Relaxed crystal structures

Ce2O2Te (I4/mmm), relaxed in r2SCAN:
{"group": "I4/mmm", "cell": {"a": 4.079, "c": 12.968}, "sites": [["Ce", "4e", 0, 0, 0.3414], ["O", "4d", 0, 0.5, 0.25], ["Te", "2a", 0, 0, 0]]}

BiSc2O2 (I4/mmm), relaxed in PBEsol:
{"group": "I4/mmm", "cell": {"a": 3.634, "c": 12.668}, "sites": [["Bi", "2a", 0, 0, 0], ["Sc", "4e", 0, 0, 0.3273], ["O", "4d", 0, 0.5, 0.25]]}
